Relaxed structures from a DFT study of ZnEt2 adsorbed on bare anatase TiO2(101)

They can include metastable forms and reference structures, such as a clean host or a free molecule. Learned potentials proposed many of the starting structures, and made any amorphous part.

A slab (C4H10O160Ti80Zn), relaxed in r2SCAN+rVV10 with the first 60 atoms held:
255
Lattice="15.2732 0 0 -6.3596 12.6643 0 0 0 37" pbc="T T F"
O 1.022 1.132 5
O 8.659 1.132 5
O -1.777 3.665 5
O 5.859 3.665 5
O 3.06 6.198 5
O 10.697 6.198 5
O 0.261 8.731 5
O 7.897 8.731 5
O -2.538 11.264 5
O 5.098 11.264 5
O 3.832 1.424 5.66
O 11.469 1.424 5.66
O 1.033 3.957 5.66
O 8.669 3.957 5.66
O -1.767 6.49 5.66
O 5.87 6.49 5.66
O 3.071 9.023 5.66
O 10.707 9.023 5.66
O 0.272 11.556 5.66
O 7.908 11.556 5.66
Ti 2.092 2.314 5.878
Ti 9.729 2.314 5.878
Ti -0.707 4.847 5.878
Ti 6.929 4.847 5.878
Ti -3.506 7.38 5.878
Ti 4.13 7.38 5.878
Ti 1.331 9.913 5.878
Ti 8.968 9.913 5.878
Ti -1.468 12.445 5.878
Ti 6.168 12.445 5.878
Ti 0.23 0.257 6.408
Ti 7.866 0.257 6.408
O 6.208 1.238 6.402
O 13.845 1.238 6.402
Ti 5.067 2.79 6.408
Ti 12.704 2.79 6.408
O 3.409 3.77 6.402
O 11.046 3.77 6.402
Ti 2.268 5.323 6.408
Ti 9.905 5.323 6.408
O 0.61 6.303 6.402
O 8.247 6.303 6.402
Ti -0.531 7.856 6.408
Ti 7.105 7.856 6.408
O -2.189 8.836 6.402
O 5.447 8.836 6.402
Ti -3.331 10.389 6.408
Ti 4.306 10.389 6.408
O -4.988 11.369 6.402
O 2.648 11.369 6.402
O 1.455 1.611 7.378
O 9.092 1.611 7.378
O -1.344 4.144 7.378
O 6.293 4.144 7.378
O 3.494 6.676 7.378
O 11.13 6.676 7.378
O 0.694 9.209 7.378
O 8.331 9.209 7.378
O -2.105 11.742 7.378
O 5.532 11.742 7.378
O 12.417 2.473 8.449
O 1.983 5.006 8.448
O -0.817 7.539 8.447
O 6.821 7.537 8.448
O -3.615 10.072 8.448
O 4.021 10.072 8.448
O 1.223 12.605 8.449
O 8.858 12.605 8.449
O 4.781 2.474 8.452
O 9.617 5.003 8.455
Ti 1.115 1.237 9.321
Ti 8.754 1.238 9.32
Ti -1.684 3.769 9.322
Ti 5.954 3.766 9.32
Ti 3.156 6.301 9.321
Ti 10.785 6.295 9.322
Ti 0.356 8.833 9.321
Ti 7.992 8.834 9.321
Ti -2.445 11.367 9.32
Ti 5.193 11.368 9.321
O 2.783 0.266 9.385
O 10.42 0.266 9.385
O -0.017 2.799 9.384
O 7.619 2.798 9.387
O 4.822 5.329 9.386
O 12.456 5.33 9.386
O 2.024 7.864 9.384
O 9.658 7.862 9.386
O -0.777 10.397 9.384
O 6.86 10.398 9.384
O 5.19 0.112 9.921
O 12.827 0.112 9.925
O 2.39 2.645 9.926
O 10.026 2.644 9.929
O -0.409 5.178 9.922
O 7.228 5.176 9.928
O -3.208 7.71 9.922
O 4.43 7.709 9.923
O 1.63 10.243 9.923
O 9.267 10.243 9.921
Ti 4.043 1.659 9.992
Ti 11.683 1.662 9.989
Ti 1.245 4.196 9.986
Ti 8.881 4.192 10.005
Ti -1.555 6.728 9.986
Ti 6.085 6.727 9.987
Ti -4.351 9.257 9.987
Ti 3.286 9.26 9.986
Ti 0.484 11.792 9.985
Ti 8.123 11.791 9.987
O 0.402 0.45 10.845
O 8.037 0.452 10.847
O 12.875 2.983 10.846
O 2.44 5.515 10.844
O -0.358 8.045 10.843
O 7.277 8.048 10.845
O -3.159 10.583 10.845
O 4.48 10.58 10.844
O 5.242 2.978 10.851
O 10.074 5.511 10.851
O 3.003 8.946 11.95
O 10.638 8.944 11.95
O 0.197 11.482 11.947
O 3.76 1.34 11.958
O 11.396 1.348 11.954
O 0.962 3.88 11.951
O 8.593 3.872 11.974
O -1.838 6.412 11.951
O 5.804 6.409 11.952
O 7.84 11.476 11.951
Ti 0.114 0.138 12.809
Ti 7.759 0.14 12.804
Ti 4.959 2.666 12.803
Ti 12.588 2.67 12.812
Ti 2.157 5.198 12.809
Ti 9.783 5.187 12.817
Ti -0.642 7.728 12.808
Ti 6.995 7.731 12.811
Ti -3.442 10.266 12.807
Ti 4.196 10.265 12.808
O 6.609 1.682 12.892
O 14.245 1.685 12.874
O 3.815 4.216 12.871
O 11.444 4.216 12.878
O 1.011 6.745 12.876
O 8.649 6.747 12.873
O -1.787 9.283 12.867
O 5.85 9.281 12.875
O -4.588 11.815 12.876
O 3.053 11.818 12.871
O 1.377 1.53 13.416
O 9.015 1.527 13.432
O -1.42 4.065 13.409
O 6.215 4.057 13.435
O 3.42 6.597 13.401
O 11.055 6.594 13.412
O 0.623 9.127 13.399
O 8.258 9.127 13.41
O -2.183 11.658 13.429
O 5.46 11.66 13.408
Ti 3.038 0.554 13.487
Ti 10.687 0.558 13.479
Ti 0.246 3.096 13.476
Ti 7.881 3.088 13.528
Ti -2.555 5.629 13.477
Ti 5.086 5.625 13.475
Ti 2.288 8.158 13.474
Ti 9.924 8.151 13.472
Ti -0.514 10.685 13.465
Ti 7.125 10.688 13.475
O 4.211 1.858 14.349
O 1.425 4.386 14.348
O -1.381 6.923 14.347
O 6.266 6.918 14.349
O -4.177 9.452 14.344
O 3.461 9.452 14.347
O 0.665 11.978 14.34
O 8.294 11.989 14.347
O 11.855 1.86 14.351
O 9.058 4.393 14.366
O 2.694 0.202 15.442
O 10.371 0.171 15.418
O -0.101 2.732 15.418
O 4.728 5.28 15.412
O 12.383 5.254 15.422
O 1.95 7.783 15.418
O 9.589 7.785 15.417
O -0.823 10.298 15.408
O 6.793 10.318 15.42
O 7.556 2.719 15.474
Ti 3.961 1.554 16.347
O 5.609 0.57 16.365
O 13.229 0.563 16.395
Ti 11.568 1.544 16.394
O 2.781 3.087 16.405
O 10.429 3.095 16.402
Ti 1.131 4.072 16.392
Ti 8.764 4.068 16.412
O -0.007 5.63 16.388
O 7.635 5.629 16.403
Ti -1.663 6.607 16.392
Ti 5.979 6.606 16.391
O -2.798 8.161 16.39
O 4.843 8.159 16.39
Ti -4.448 9.147 16.373
Ti 3.182 9.132 16.39
O 2.039 10.68 16.393
O 9.687 10.711 16.389
Ti 0.391 11.681 16.354
Ti 8.019 11.681 16.384
Ti -0.736 2.024 16.915
Ti 4.098 4.561 16.904
Ti 11.743 4.554 16.922
Ti 1.309 7.084 16.918
Ti 8.96 7.089 16.922
Ti -1.473 9.62 16.911
Ti 6.162 9.615 16.922
Ti 3.365 12.135 16.914
Ti 6.912 2.012 17.015
Ti -4.29 12.155 16.957
O 0.336 0.393 17.122
O 7.997 0.365 17.094
O 5.168 2.933 17.066
O 12.801 2.908 17.147
O 2.361 5.439 17.145
O 10.013 5.447 17.15
O 7.214 7.973 17.147
O -3.204 10.511 17.101
O 4.418 10.495 17.148
O -0.425 7.973 17.151
O 3.221 0.652 17.819
O 10.778 0.665 17.799
O 0.337 3.2 17.8
O 7.998 3.215 17.843
O -2.453 5.733 17.8
O 5.18 5.724 17.794
O 2.39 8.257 17.797
O 10.027 8.283 17.789
O -0.431 10.835 17.786
O 7.235 10.801 17.795
H 6.483 0.645 18.788
H -4.746 11.013 18.933
H 5.651 2.191 19.212
C 5.951 1.201 19.574
H -5.144 12.633 19.592
Zn 4.324 0.12 19.762
C -4.779 11.634 19.842
H -5.566 11.153 20.433
C -3.423 11.657 20.542
H 7.775 1.923 20.552
H -3.045 10.635 20.655
C 6.877 1.341 20.782
H 7.202 0.366 21.15
H 6.369 1.842 21.609
H -3.557 12.028 21.564
